Relaxed point defects in Hf5Si4 (P41212)

Each is one defect in a periodic cell, named by the atoms that it adds and removes. Nearby atoms may have rearranged, and its site needn't be the most stable one. Unless it was free, the lattice is the bulk crystal's, which may come from another functional.

One interstitial H atom (HHf40Si32), relaxed in r2SCAN with the lattice free:
73
Lattice="-7.032 -7.032 0 0.0081 7.0239 -12.856 14.0822 14.0457 -25.722" pbc="T T T"
Si 12.002 18.604 -36.215
Si 6.714 11.923 -34.538
Si 9.541 16.127 -34.443
Hf 11.594 17.566 -33.754
Hf 8.086 14.041 -33.741
Hf 10.556 15.111 -31.728
Si 5.659 10.185 -31.328
Si 8.491 13.012 -31.216
Hf 7.074 11.59 -29.362
Hf 4.762 9.293 -28.933
Hf 9.509 14.018 -28.505
Si 7.393 9.126 -28.117
Hf 9.564 10.521 -27.322
Hf 13.039 14.036 -27.307
Si 8.088 12.602 -26.649
Si 3.87 8.401 -26.527
Hf 5.964 10.539 -26.151
Hf 10.592 12.951 -25.276
Si 8.386 10.854 -24.887
Si 5.603 8.038 -24.781
Hf 3.522 9.504 -24.094
Hf 7.042 13.021 -24.133
Si 4.961 11.562 -23.435
Si 2.132 7.357 -23.32
Hf 7.014 9.45 -22.922
Hf 9.33 11.76 -22.508
Hf 4.595 7.043 -22.072
Si -0.333 4.898 -21.692
Si 2.491 9.103 -21.571
Hf 1.04 7.016 -20.882
Hf 4.555 10.538 -20.917
Si 6.016 8.455 -20.225
Si 3.188 5.631 -20.102
Hf 8.118 10.516 -19.728
Hf 5.818 5.792 -19.288
Hf 3.51 8.092 -18.856
Si -1.376 3.162 -18.483
Si 1.448 5.99 -18.36
Hf 3.532 4.53 -17.668
Hf 7.042 8.047 -17.703
Si 2.096 2.465 -17.013
Si 4.923 6.674 -16.893
Hf 0.037 4.57 -16.513
Hf -2.278 2.273 -16.076
Hf 2.444 6.989 -15.663
Si 0.35 2.106 -15.264
Si 4.556 4.935 -15.149
Hf 2.497 3.496 -14.49
Hf 6.014 7.017 -14.452
Si 1.031 5.578 -13.803
Si -3.185 1.329 -13.698
Hf -1.087 3.535 -13.309
Hf 1.231 1.214 -12.864
Hf 3.533 5.938 -12.433
Si 1.394 3.844 -12.058
Si -1.437 1.03 -11.935
Hf -3.518 2.506 -11.263
Hf -0.002 5.981 -11.277
Si -4.913 0.336 -10.467
Hf -0.021 2.451 -10.079
Hf 2.286 4.737 -9.651
Hf -2.449 0.017 -9.223
Si -1.026 1.433 -7.368
Si -3.853 -1.398 -7.256
Hf 1.072 3.498 -6.857
Hf -1.222 -1.231 -6.44
Hf -3.505 -2.496 -4.831
Hf 0.002 1.029 -4.843
Si -4.944 -4.548 -4.141
Si -2.116 -0.344 -4.046
Si -2.466 -2.087 -2.369
Hf -5.809 -5.808 -0.003
H -3.117 -3.116 -0.003

One Hf vacancy (Hf39Si32), relaxed in r2SCAN:
71
Lattice="7.0365 7.0365 0 -7.0365 7.0365 0 0 0 12.8378" pbc="T T T"
Hf 1.225 8.261 0
Hf -3.524 5.958 0.427
Hf 3.512 5.965 0.42
Si 1.404 3.9 0.805
Si 1.385 10.897 0.806
Si -1.445 8.066 0.943
Si 5.505 8.047 0.989
Hf 0.034 13.105 1.522
Hf -0.008 6.014 1.579
Hf -3.571 9.519 1.58
Hf 3.487 9.549 1.621
Si -2.065 11.577 2.234
Si -2.095 4.566 2.276
Si -4.908 7.402 2.4
Si 2.106 7.388 2.397
Hf -0.008 2.451 2.757
Hf -0.022 9.491 2.774
Hf -4.76 4.77 3.2
Hf 2.295 4.75 3.203
Hf 4.582 7.045 3.635
Hf -2.447 7.057 3.649
Si -0.343 4.912 4.017
Si -0.347 11.984 3.99
Si -4.544 9.122 4.131
Si 2.485 9.119 4.146
Hf -2.491 3.526 4.788
Hf 1.032 7.028 4.833
Hf -5.998 7.051 4.843
Hf -2.479 10.566 4.777
Si -1.03 1.446 5.474
Si -1.027 8.479 5.483
Si -3.863 5.642 5.608
Si 3.179 5.637 5.608
Hf 1.074 3.504 5.978
Hf 1.061 10.553 5.977
Hf -1.229 5.807 6.419
Hf 5.812 5.812 6.419
Hf -3.533 8.11 6.86
Hf 3.517 8.098 6.861
Si -1.394 3.174 7.23
Si -1.399 10.215 7.23
Si -5.59 6.007 7.363
Si 1.442 6.009 7.355
Hf 0.014 1.039 7.995
Hf -3.51 4.545 8.05
Hf -0.008 8.069 8.005
Hf 3.53 4.557 8.061
Si 2.085 2.493 8.707
Si 2.083 9.521 8.691
Si -2.124 6.693 8.821
Si 4.948 6.689 8.847
Hf 0.021 4.59 9.189
Hf 0.009 11.619 9.203
Hf -2.267 2.277 9.638
Hf -2.286 9.331 9.635
Hf -4.585 7.029 10.081
Hf 2.455 7.014 10.063
Si 0.365 2.128 10.438
Si 0.352 9.143 10.441
Si -2.471 4.942 10.562
Si 4.541 4.971 10.604
Hf 2.512 10.523 11.217
Hf 2.482 3.465 11.258
Hf -1.023 7.028 11.259
Hf 6.068 7.071 11.316
Si 1.01 12.542 11.849
Si 1.029 5.591 11.895
Si -3.136 8.441 12.033
Si 3.861 8.422 12.032
Hf -1.079 3.512 12.411
Hf -1.071 10.549 12.418

One interstitial O atom (Hf40OSi32), relaxed in r2SCAN with the lattice free:
73
Lattice="7.0302 -7.0302 0 7.0068 -0.0234 -12.9113 14.0233 14.0233 -25.7916" pbc="T T T"
Hf 24.564 9.443 -37.079
Hf 21.052 12.992 -37.045
Hf 25.62 6.984 -35.058
Si 20.703 11.879 -34.635
Si 23.523 9.045 -34.549
Si 24.228 5.57 -33.129
Si 22.483 5.893 -31.549
Si 19.645 10.151 -31.414
Hf 21.048 7.913 -30.576
Hf 17.52 11.551 -30.631
Si 23.108 2.454 -29.97
Hf 21.063 4.537 -29.573
O 21.547 6.487 -29.028
Hf 18.757 9.276 -29.028
Hf 20.12 6.985 -27.479
Hf 16.483 10.513 -27.424
Si 17.883 8.389 -26.641
Si 15.111 12.581 -26.506
Hf 20.018 3.52 -26.247
Hf 15.251 8.228 -25.811
Hf 17.566 5.93 -25.377
Si 19.631 1.009 -24.869
Si 15.434 10.836 -24.926
Hf 17.544 2.459 -24.182
Hf 14.022 5.966 -24.218
Si 18.988 4.511 -23.506
Si 16.155 7.33 -23.42
Hf 14.019 9.444 -22.997
Hf 16.32 4.698 -22.599
Hf 18.619 -0.019 -22.136
Si 13.681 4.854 -21.782
Si 16.523 2.041 -21.662
Hf 15.042 6.981 -21.011
Hf 11.56 10.5 -20.976
Si 13.006 8.415 -20.26
Si 17.19 -1.434 -20.181
Hf 15.08 3.429 -19.823
Hf 12.786 5.763 -19.362
Hf 10.447 8.099 -18.965
Si 12.607 3.121 -18.561
Si 15.454 -1.063 -18.449
Hf 14.028 0.991 -17.771
Hf 10.494 4.497 -17.732
Si 16.096 -4.598 -17.051
Si 11.757 6.711 -17.001
Si 11.902 -0.359 -16.939
Hf 14.039 -2.413 -16.568
Hf 11.743 2.267 -16.132
Hf 9.393 7.002 -15.695
Si 14.33 -4.777 -15.263
Si 14.37 2.108 -15.324
Si 11.578 4.944 -15.213
Hf 13.019 -0.017 -14.492
Hf 9.513 3.516 -14.532
Si 8.043 5.586 -13.815
Si 10.889 1.403 -13.702
Hf 12.942 -3.467 -13.299
Hf 8.247 1.225 -12.902
Hf 10.582 -1.069 -12.441
Si 8.415 3.85 -12.083
Si 12.626 -6.026 -12.004
Si 11.969 -2.513 -10.602
Si 9.156 0.329 -10.482
Hf 6.999 2.422 -10.128
Hf 9.313 -2.31 -9.665
Hf 4.521 3.496 -8.081
Hf 8.044 -0.012 -8.046
Si 5.971 1.409 -7.395
Hf 8.08 -3.556 -6.887
Hf 5.783 -1.241 -6.453
Hf 3.46 1.023 -6.017
Hf 2.443 -0.023 -2.691
Si 4.526 -2.067 -2.294

One interstitial F atom (FHf40Si32), relaxed in r2SCAN with the lattice free:
73
Lattice="7.0306 -7.0306 0 7.0042 -0.0263 -12.91 14.021 14.0211 -25.7844" pbc="T T T"
Hf 24.549 9.45 -37.068
Hf 21.045 12.991 -37.037
Hf 25.607 6.984 -35.047
Si 20.695 11.877 -34.628
Si 23.514 9.043 -34.543
Si 24.211 5.567 -33.11
Si 22.454 5.886 -31.522
Si 19.631 10.157 -31.415
Hf 21.041 7.977 -30.644
Hf 17.505 11.557 -30.61
Si 23.111 2.439 -29.971
Si 18.8 6.674 -29.894
Hf 21.036 4.411 -29.618
F 21.555 6.472 -29.021
Hf 18.755 9.272 -29.021
Hf 20.05 6.986 -27.397
Hf 16.47 10.522 -27.431
Si 17.87 8.396 -26.626
Si 15.11 12.604 -26.519
Hf 20.014 3.516 -26.241
Hf 15.248 8.23 -25.803
Hf 17.571 5.935 -25.373
Si 19.633 1.008 -24.862
Si 15.43 10.847 -24.932
Hf 17.543 2.458 -24.169
Hf 14.021 5.963 -24.212
Si 18.984 4.512 -23.499
Si 16.15 7.332 -23.413
Hf 14.013 9.451 -22.995
Hf 16.315 4.699 -22.593
Hf 18.615 -0.024 -22.137
Si 13.674 4.854 -21.776
Si 16.518 2.035 -21.652
Hf 15.036 6.982 -21.004
Hf 11.546 10.508 -20.974
Si 12.994 8.422 -20.27
Si 17.188 -1.44 -20.177
Hf 15.074 3.424 -19.822
Hf 12.782 5.761 -19.356
Hf 10.454 8.086 -18.952
Si 12.582 3.101 -18.575
Si 15.449 -1.073 -18.444
Hf 14.027 0.989 -17.772
Hf 10.493 4.499 -17.727
Si 16.103 -4.608 -17.039
Si 11.913 -0.366 -16.939
Hf 14.04 -2.429 -16.56
Hf 11.746 2.26 -16.128
Hf 9.404 6.996 -15.697
Si 14.372 2.093 -15.318
Si 11.583 4.933 -15.218
Hf 13.016 -0.021 -14.485
Hf 9.507 3.513 -14.53
Si 8.048 5.588 -13.813
Si 10.904 1.424 -13.682
Hf 12.951 -3.479 -13.305
Hf 8.245 1.223 -12.901
Hf 10.582 -1.068 -12.435
Si 8.415 3.848 -12.08
Si 12.615 -6.019 -11.987
Si 11.97 -2.512 -10.605
Si 9.152 0.332 -10.481
Hf 7 2.422 -10.12
Hf 9.307 -2.31 -9.664
Hf 4.517 3.494 -8.088
Hf 8.043 -0.016 -8.045
Si 5.968 1.404 -7.395
Hf 8.071 -3.565 -6.884
Hf 5.776 -1.242 -6.453
Hf 3.459 1.023 -6.016
Hf 2.564 0.001 -2.638
Si 7.332 -4.794 -2.362
Si 4.536 -2.075 -2.286

One interstitial N atom (Hf40NSi32), relaxed in r2SCAN with the lattice free:
73
Lattice="-7.0062 -7.0047 -0.0082 -0.0263 7.016 -12.8977 14.0153 13.9766 -25.7969" pbc="T T T"
Si 11.752 18.737 -36.03
Si 6.674 11.849 -34.628
Si 9.463 16.073 -34.577
Hf 8.024 13.994 -33.865
Hf 11.504 17.476 -33.808
Hf 10.484 15.05 -31.841
Si 5.623 10.151 -31.416
Si 8.431 12.967 -31.337
Hf 7.022 11.57 -29.456
Hf 4.721 9.263 -29.034
Hf 9.434 13.972 -28.618
Si 7.357 9.097 -28.225
Hf 9.479 10.483 -27.463
Hf 12.993 13.999 -27.439
Si 8.012 12.56 -26.751
Si 3.837 8.373 -26.631
Hf 5.935 10.503 -26.241
Hf 1.209 8.217 -25.815
Hf 10.548 12.883 -25.345
Si 8.408 10.835 -24.995
Si 5.577 8.011 -24.884
Hf 3.482 9.472 -24.181
Hf 6.986 12.967 -24.218
Si 4.897 11.539 -23.517
Si 2.065 7.357 -23.39
Hf 6.99 9.434 -23.023
Hf 9.214 11.725 -22.538
Hf 4.52 7.13 -22.098
Si -0.387 4.905 -21.767
Si 2.45 9.1 -21.64
Hf 4.508 10.517 -20.981
Hf 1.011 7.007 -20.944
Si 6.009 8.448 -20.291
Si 3.151 5.612 -20.157
Hf 8.075 10.484 -19.792
Hf 5.791 5.764 -19.36
Hf 3.49 8.079 -18.927
Si -1.394 3.165 -18.553
Si 1.425 5.982 -18.422
Hf 7.012 8.012 -17.786
Hf 3.517 4.515 -17.73
Si 2.1 2.446 -17.093
Si 4.9 6.65 -16.951
Hf 0.021 4.565 -16.58
Hf -2.29 2.27 -16.16
Hf 2.428 6.997 -15.705
Si 0.385 2.048 -15.374
Si 4.54 4.911 -15.205
Hf 2.485 3.475 -14.553
Hf 5.972 6.995 -14.5
Si 1.01 5.57 -13.876
Si -3.177 1.398 -13.737
Hf -1.019 3.48 -13.486
Hf -5.805 1.236 -12.917
Hf 3.505 5.93 -12.479
Si 1.41 3.821 -12.107
Si -1.426 1.006 -11.971
N -1.923 4.436 -11.915
Hf -0.13 5.89 -11.365
Hf -3.42 2.63 -11.309
Si -4.932 0.365 -10.533
Hf 0.023 2.367 -10.056
Hf 2.254 4.73 -9.701
Hf -2.446 0.049 -9.278
Si -1.023 1.428 -7.382
Si -3.852 -1.385 -7.304
Hf 1.073 3.49 -6.871
Hf -1.219 -1.224 -6.466
Hf -3.496 -2.474 -4.862
Hf 0 1.03 -4.863
Si -4.928 -4.527 -4.184
Si -2.115 -0.332 -4.074
Si -2.466 -2.078 -2.377

One interstitial C atom (CHf40Si32), relaxed in r2SCAN with the lattice free:
73
Lattice="-7.0048 -7.0062 -0.0114 -0.006 6.9913 -12.9089 14.0485 13.9316 -25.839" pbc="T T T"
Si 11.802 18.674 -36.035
Si 6.721 11.804 -34.648
Si 9.516 16.014 -34.621
Hf 8.074 13.941 -33.908
Hf 11.537 17.428 -33.817
Hf 10.53 14.986 -31.88
Si 5.674 10.095 -31.447
Si 8.479 12.908 -31.381
Hf 7.075 11.509 -29.495
Hf 4.769 9.201 -29.071
Hf 9.49 13.907 -28.654
Si 7.402 9.035 -28.263
Hf 9.526 10.428 -27.501
Hf 13.028 13.935 -27.475
Si 8.068 12.505 -26.774
Si 3.883 8.311 -26.661
Hf 5.982 10.446 -26.278
Hf 1.255 8.158 -25.849
Hf 10.604 12.828 -25.353
Si 8.448 10.779 -25.022
Si 5.621 7.957 -24.918
Hf 3.529 9.426 -24.212
Hf 7.025 12.91 -24.246
Si 4.931 11.493 -23.53
Si 2.094 7.319 -23.421
Hf 7.015 9.392 -23.052
Hf 9.239 11.687 -22.558
Hf 4.545 7.1 -22.113
Si -0.361 4.866 -21.793
Si 2.452 9.074 -21.684
Hf 1.031 6.977 -20.974
Hf 4.528 10.474 -21.003
Si 6.034 8.412 -20.313
Si 3.179 5.59 -20.179
Hf 8.105 10.45 -19.822
Hf 5.818 5.735 -19.376
Hf 3.513 8.048 -18.942
Si -1.362 3.13 -18.579
Si 1.452 5.947 -18.449
Hf 3.545 4.482 -17.754
Hf 7.043 7.979 -17.812
Si 2.135 2.407 -17.119
Si 4.929 6.615 -16.972
Hf 0.054 4.53 -16.611
Hf -2.263 2.228 -16.186
Hf 2.46 6.959 -15.721
Si 0.426 1.999 -15.407
Si 4.571 4.874 -15.231
Hf 2.514 3.44 -14.579
Hf 6.002 6.956 -14.521
Si 1.044 5.539 -13.894
Si -3.149 1.355 -13.759
Hf -0.973 3.419 -13.551
Hf -5.777 1.204 -12.929
Hf 3.53 5.895 -12.492
Si 1.448 3.794 -12.137
Si -1.406 0.96 -12.004
C -1.837 4.324 -11.895
Hf -0.118 5.84 -11.377
Hf -3.374 2.608 -11.321
Si -4.913 0.341 -10.543
Hf -0.021 2.433 -10.129
Hf 2.261 4.714 -9.715
Hf -2.433 0.032 -9.286
Si -1.02 1.419 -7.384
Si -3.842 -1.399 -7.314
Hf 1.085 3.478 -6.868
Hf -1.21 -1.235 -6.479
Hf -3.483 -2.49 -4.875
Hf 0.012 1.016 -4.864
Si -4.917 -4.537 -4.185
Si -2.1 -0.348 -4.078
Si -2.454 -2.094 -2.392
